Relaxed structures from a DFT study of As on Si's site in TiSi2 (Fddd)

They can include metastable forms and reference structures, such as a clean host or a free molecule. Learned potentials proposed many of the starting structures, and made any amorphous part.

A periodic cell (AsSi63Ti32), relaxed in PBEsol:
96
Lattice="0 8.1787 -8.4994 0 -8.1787 -8.4994 -9.5211 8.1787 0" pbc="T T T"
Si -1.19 -0.708 -14.876
Ti -1.19 2.06 -14.876
Si -3.627 3.334 -14.872
Si -5.953 4.794 -14.875
Ti -8.331 6.132 -14.875
Si -8.332 8.875 -14.874
Si -2.378 -1.342 -12.751
Si -2.378 1.331 -12.754
Ti -2.377 4.086 -12.766
Si -9.519 5.422 -12.751
Si -4.757 5.425 -12.755
Si -7.139 6.835 -12.751
Si -4.773 2.744 -12.74
Ti -7.14 4.087 -12.748
Ti -9.52 8.172 -12.749
Si -7.138 9.51 -12.75
Si -9.508 10.921 -12.742
Si -1.189 -4.802 -10.623
Ti -1.186 -2.047 -10.628
Si -3.57 -0.713 -10.627
Si -5.95 0.704 -10.626
Si -1.188 0.705 -10.627
Ti -8.332 2.039 -10.623
Ti -3.568 2.039 -10.629
Si -5.95 3.382 -10.626
Si -1.189 3.376 -10.629
Si -8.331 4.794 -10.622
Si -3.568 4.794 -10.63
Ti -5.95 6.128 -10.626
Ti -1.192 6.131 -10.623
Si -8.324 7.466 -10.628
Si -3.575 7.466 -10.624
Si -5.95 8.882 -10.626
Ti -8.328 10.218 -10.623
Si -8.314 12.96 -10.602
Si -2.433 -2.739 -8.558
Si -0.002 -6.847 -8.498
Si -2.392 -5.436 -8.509
Ti -0.002 -4.092 -8.486
Si -4.77 -1.328 -8.497
Ti -7.141 -0.003 -8.501
Ti -2.38 -0.004 -8.503
Si -4.758 1.334 -8.506
Si 0 1.337 -8.499
Si -7.127 2.744 -8.512
Si -2.382 2.75 -8.504
Ti -4.76 4.088 -8.504
Ti -0.002 4.085 -8.498
Si -7.143 5.425 -8.497
Si -2.381 5.422 -8.501
Si -4.761 6.836 -8.501
Si 0 6.837 -8.501
Si -9.514 6.865 -8.511
Ti -7.14 8.178 -8.501
Ti -2.38 8.173 -8.503
Si -4.762 9.51 -8.503
Si -7.139 10.93 -8.498
Si -7.137 13.606 -8.495
As -1.19 -3.37 -6.376
Ti -3.559 -2.053 -6.38
Si -5.952 -0.71 -6.374
Si -1.189 -0.654 -6.377
Si -3.574 0.711 -6.38
Ti -5.945 2.036 -6.379
Ti -1.189 2.055 -6.376
Si -8.273 3.333 -6.379
Si -3.571 3.38 -6.379
Si -5.947 4.794 -6.377
Si -1.189 4.799 -6.376
Ti -8.342 6.126 -6.372
Ti -3.57 6.132 -6.377
Si -5.948 7.469 -6.379
Si -8.326 8.889 -6.373
Si -3.569 8.875 -6.379
Ti -5.955 10.215 -6.374
Si -8.33 11.559 -6.373
Ti -4.76 -0.001 -4.252
Si -2.379 1.337 -4.254
Si -4.76 2.751 -4.255
Ti -2.377 4.084 -4.255
Si -4.763 5.427 -4.257
Si -7.13 6.85 -4.255
Ti -9.52 8.174 -4.25
Ti -4.759 8.175 -4.252
Si -2.386 -1.314 -4.243
Ti -7.139 4.09 -4.247
Si -9.467 5.439 -4.194
Si -7.142 9.512 -4.246
Si -9.518 10.928 -4.248
Si -3.586 4.781 -2.15
Si -1.191 0.705 -2.126
Ti -3.571 2.039 -2.13
Si -5.95 3.372 -2.127
Ti -5.95 6.129 -2.127
Si -8.33 7.466 -2.126
Ti -4.761 4.091 -0.006
